Relaxed surfaces of NiPt3 (R-3m)

Miller indices refer to the conventional cell with roughly a = 2.7 Å, c = 53.7 Å. A slab's termination, or an adsorbate's site, needn't be the most stable one. Unless it was free, the lattice is the bulk crystal's, which may come from another functional.

A (0001) slab (2 Ni and 6 Pt atoms), relaxed in RPBE:
8
Lattice="2.7728 0 0 -1.3864 2.4014 0 0 0 29.7874" pbc="T T F"
Pt 0 0 7.117
Ni 1.386 0.8 9.206
Pt 0 1.601 11.289
Pt 1.386 0.8 13.704
Pt 0 0 16.084
Pt 0 1.601 18.498
Ni 0 0 20.581
Pt 1.386 0.8 22.671

A (0001) slab with H added as an adsorbate (1 H, 14 Ni and 42 Pt atoms, net moment 0.6 μB), relaxed in RPBE with the first 28 atoms held:
57
Lattice="-1.3864 7.2041 0 -6.9321 2.4014 0 0 0 29.7874" pbc="T T F"
Pt 0 0 5.867
Pt -4.159 2.401 5.867
Pt -1.386 2.401 5.867
Pt -5.546 4.803 5.867
Pt -2.773 4.803 5.867
Pt -6.932 7.204 5.867
Pt -4.159 7.204 5.867
Ni -1.386 0.8 7.956
Ni -5.546 3.202 7.956
Ni -2.773 3.202 7.956
Ni -6.932 5.603 7.956
Ni -4.159 5.603 7.956
Ni -1.386 5.603 7.956
Ni -5.546 8.005 7.956
Pt -2.773 1.601 10.039
Pt -6.932 4.002 10.039
Pt -4.159 4.002 10.039
Pt -1.386 4.002 10.039
Pt -5.546 6.404 10.039
Pt -2.773 6.404 10.039
Pt -6.932 8.805 10.039
Pt -1.386 0.8 12.454
Pt -5.546 3.202 12.454
Pt -2.773 3.202 12.454
Pt -6.932 5.603 12.454
Pt -4.159 5.603 12.454
Pt -1.386 5.603 12.454
Pt -5.546 8.005 12.454
Pt -0.001 0.001 14.831
Pt -4.159 2.401 14.831
Pt -1.387 2.402 14.832
Pt -5.545 4.803 14.831
Pt -2.772 4.802 14.832
Pt -6.933 7.203 14.832
Pt -4.159 7.204 14.831
Pt -2.772 1.602 17.245
Pt -6.933 4.004 17.241
Pt -4.157 4.002 17.241
Pt -5.547 6.404 17.245
Pt -2.773 6.402 17.245
Pt -6.934 8.803 17.241
Pt -1.386 4.002 17.255
Ni -4.155 2.405 19.323
Ni -1.384 2.403 19.337
Ni -5.551 4.805 19.323
Ni -2.773 4.8 19.337
Ni -6.934 7.206 19.337
Ni -4.159 7.204 19.324
Ni -1.386 7.198 19.323
Pt -1.386 0.785 21.414
Pt -5.546 3.202 21.407
Pt -4.173 5.611 21.414
Pt -5.532 8.013 21.414
Pt -2.803 3.184 21.458
Pt -6.901 5.586 21.458
Pt -1.387 5.639 21.458
H -1.386 4.002 22.339

A (0001) slab with H added as an adsorbate (1 H, 14 Ni and 42 Pt atoms, net moment 0.6 μB), relaxed in RPBE with the first 28 atoms held:
57
Lattice="-1.3864 7.2041 0 -6.9321 2.4014 0 0 0 29.7874" pbc="T T F"
Pt 0 0 5.867
Pt -4.159 2.401 5.867
Pt -1.386 2.401 5.867
Pt -5.546 4.803 5.867
Pt -2.773 4.803 5.867
Pt -6.932 7.204 5.867
Pt -4.159 7.204 5.867
Ni -1.386 0.8 7.956
Ni -5.546 3.202 7.956
Ni -2.773 3.202 7.956
Ni -6.932 5.603 7.956
Ni -4.159 5.603 7.956
Ni -1.386 5.603 7.956
Ni -5.546 8.005 7.956
Pt -2.773 1.601 10.039
Pt -6.932 4.002 10.039
Pt -4.159 4.002 10.039
Pt -1.386 4.002 10.039
Pt -5.546 6.404 10.039
Pt -2.773 6.404 10.039
Pt -6.932 8.805 10.039
Pt -1.386 0.8 12.454
Pt -5.546 3.202 12.454
Pt -2.773 3.202 12.454
Pt -6.932 5.603 12.454
Pt -4.159 5.603 12.454
Pt -1.386 5.603 12.454
Pt -5.546 8.005 12.454
Pt 0 0 14.834
Pt -4.159 2.401 14.832
Pt -1.386 2.402 14.832
Pt -5.546 4.802 14.832
Pt -2.773 4.803 14.832
Pt -6.932 7.205 14.832
Pt -4.158 7.204 14.832
Pt -2.773 1.601 17.245
Pt -4.159 4.002 17.245
Pt -1.387 4.002 17.245
Pt -5.546 6.404 17.241
Pt -6.932 4.001 17.251
Pt -2.772 6.405 17.251
Pt -6.934 8.805 17.251
Ni 0 0 19.344
Ni -4.165 2.404 19.33
Ni -1.386 2.395 19.33
Ni -5.547 4.8 19.329
Ni -2.768 4.806 19.33
Ni -6.934 7.207 19.329
Ni -4.156 7.204 19.329
Pt -2.773 3.202 21.417
Pt -6.934 5.62 21.415
Pt -4.173 5.593 21.415
Pt -5.53 7.998 21.415
Pt -1.417 0.817 21.467
Pt -5.516 3.22 21.467
Pt -1.385 5.569 21.467
H 0 0 22.342

A (0001) slab with H added as an adsorbate (1 H, 14 Ni and 42 Pt atoms, net moment 0.6 μB), relaxed in RPBE with the first 28 atoms held:
57
Lattice="-1.3864 7.2041 0 -6.9321 2.4014 0 0 0 29.7874" pbc="T T F"
Pt 0 0 5.867
Pt -4.159 2.401 5.867
Pt -1.386 2.401 5.867
Pt -5.546 4.803 5.867
Pt -2.773 4.803 5.867
Pt -6.932 7.204 5.867
Pt -4.159 7.204 5.867
Ni -1.386 0.8 7.956
Ni -5.546 3.202 7.956
Ni -2.773 3.202 7.956
Ni -6.932 5.603 7.956
Ni -4.159 5.603 7.956
Ni -1.386 5.603 7.956
Ni -5.546 8.005 7.956
Pt -2.773 1.601 10.039
Pt -6.932 4.002 10.039
Pt -4.159 4.002 10.039
Pt -1.386 4.002 10.039
Pt -5.546 6.404 10.039
Pt -2.773 6.404 10.039
Pt -6.932 8.805 10.039
Pt -1.386 0.8 12.454
Pt -5.546 3.202 12.454
Pt -2.773 3.202 12.454
Pt -6.932 5.603 12.454
Pt -4.159 5.603 12.454
Pt -1.386 5.603 12.454
Pt -5.546 8.005 12.454
Pt 0 0 14.832
Pt -4.159 2.401 14.832
Pt -1.384 2.401 14.832
Pt -5.546 4.803 14.832
Pt -2.774 4.8 14.832
Pt -6.933 7.207 14.832
Pt -4.159 7.204 14.825
Pt -2.772 1.598 17.242
Pt -1.386 4.002 17.245
Pt -5.544 6.405 17.242
Pt -2.775 6.404 17.242
Pt -6.934 4.004 17.25
Pt -4.157 4.003 17.25
Pt -6.932 8.803 17.25
Ni -6.895 2.422 19.336
Ni -4.195 2.423 19.336
Ni -1.391 2.402 19.329
Ni -5.547 4.761 19.336
Ni -2.77 4.807 19.329
Ni -6.93 7.199 19.329
Ni -4.159 7.204 19.333
Pt -1.388 0.797 21.406
Pt -2.769 3.201 21.406
Pt -6.933 5.607 21.406
Pt -4.161 5.606 21.406
Pt -1.389 5.6 21.406
Pt -5.542 8.005 21.406
Pt -5.546 3.202 21.542
H -5.546 3.202 23.116

A (0001) slab with O added as an adsorbate (14 Ni, 1 O and 42 Pt atoms, net moment 1.3 μB), relaxed in RPBE with the first 28 atoms held:
57
Lattice="-1.3864 7.2041 0 -6.9321 2.4014 0 0 0 29.7874" pbc="T T F"
Pt 0 0 5.867
Pt -4.159 2.401 5.867
Pt -1.386 2.401 5.867
Pt -5.546 4.803 5.867
Pt -2.773 4.803 5.867
Pt -6.932 7.204 5.867
Pt -4.159 7.204 5.867
Ni -1.386 0.8 7.956
Ni -5.546 3.202 7.956
Ni -2.773 3.202 7.956
Ni -6.932 5.603 7.956
Ni -4.159 5.603 7.956
Ni -1.386 5.603 7.956
Ni -5.546 8.005 7.956
Pt -2.773 1.601 10.039
Pt -6.932 4.002 10.039
Pt -4.159 4.002 10.039
Pt -1.386 4.002 10.039
Pt -5.546 6.404 10.039
Pt -2.773 6.404 10.039
Pt -6.932 8.805 10.039
Pt -1.386 0.8 12.454
Pt -5.546 3.202 12.454
Pt -2.773 3.202 12.454
Pt -6.932 5.603 12.454
Pt -4.159 5.603 12.454
Pt -1.386 5.603 12.454
Pt -5.546 8.005 12.454
Pt -6.93 2.4 14.832
Pt -4.158 2.401 14.828
Pt -1.387 2.4 14.828
Pt -5.546 4.803 14.832
Pt -2.773 4.805 14.832
Pt -6.934 7.203 14.832
Pt -4.16 7.205 14.828
Pt -2.773 1.601 17.246
Pt -6.935 4.003 17.239
Pt -4.158 3.999 17.239
Pt -1.385 4.003 17.245
Pt -5.543 6.406 17.239
Pt -2.773 6.402 17.245
Pt -6.934 8.806 17.245
Ni -0.054 0.029 19.34
Ni -4.16 2.395 19.327
Ni -1.392 2.405 19.327
Ni -2.77 4.741 19.34
Ni -5.546 4.803 19.31
Ni -6.88 7.237 19.34
Ni -4.154 7.207 19.327
Pt -5.569 3.21 21.389
Pt -6.914 5.619 21.389
Pt -4.155 5.579 21.389
Pt -1.386 5.603 21.372
Pt -1.334 0.783 21.49
Pt -2.784 3.256 21.49
Pt -5.587 7.968 21.49
O -2.773 1.601 22.755

A (0001) slab with O added as an adsorbate (14 Ni, 1 O and 42 Pt atoms, net moment 1 μB), relaxed in RPBE with the first 28 atoms held:
57
Lattice="-1.3864 7.2041 0 -6.9321 2.4014 0 0 0 29.7874" pbc="T T F"
Pt 0 0 5.867
Pt -4.159 2.401 5.867
Pt -1.386 2.401 5.867
Pt -5.546 4.803 5.867
Pt -2.773 4.803 5.867
Pt -6.932 7.204 5.867
Pt -4.159 7.204 5.867
Ni -1.386 0.8 7.956
Ni -5.546 3.202 7.956
Ni -2.773 3.202 7.956
Ni -6.932 5.603 7.956
Ni -4.159 5.603 7.956
Ni -1.386 5.603 7.956
Ni -5.546 8.005 7.956
Pt -2.773 1.601 10.039
Pt -6.932 4.002 10.039
Pt -4.159 4.002 10.039
Pt -1.386 4.002 10.039
Pt -5.546 6.404 10.039
Pt -2.773 6.404 10.039
Pt -6.932 8.805 10.039
Pt -1.386 0.8 12.454
Pt -5.546 3.202 12.454
Pt -2.773 3.202 12.454
Pt -6.932 5.603 12.454
Pt -4.159 5.603 12.454
Pt -1.386 5.603 12.454
Pt -5.546 8.005 12.454
Pt 0 0 14.83
Pt -4.158 2.399 14.831
Pt -1.385 2.404 14.831
Pt -5.549 4.803 14.832
Pt -2.776 4.803 14.831
Pt -6.931 7.207 14.832
Pt -4.158 7.202 14.832
Pt -2.782 1.602 17.239
Pt -6.93 4.002 17.246
Pt -4.154 4.01 17.239
Pt -1.382 3.994 17.239
Pt -2.774 6.406 17.246
Pt -6.934 8.803 17.246
Pt -5.546 6.404 17.256
Ni 0 0 19.323
Ni -4.193 2.445 19.329
Ni -1.407 2.35 19.329
Ni -5.529 4.766 19.331
Ni -2.718 4.81 19.329
Ni -6.972 7.208 19.331
Ni -4.136 7.237 19.331
Pt -2.773 3.202 21.389
Pt -6.937 5.617 21.384
Pt -4.169 5.592 21.384
Pt -5.532 8.002 21.384
Pt -1.438 0.814 21.51
Pt -5.508 3.24 21.51
Pt -1.372 5.552 21.51
O 0 0 22.783
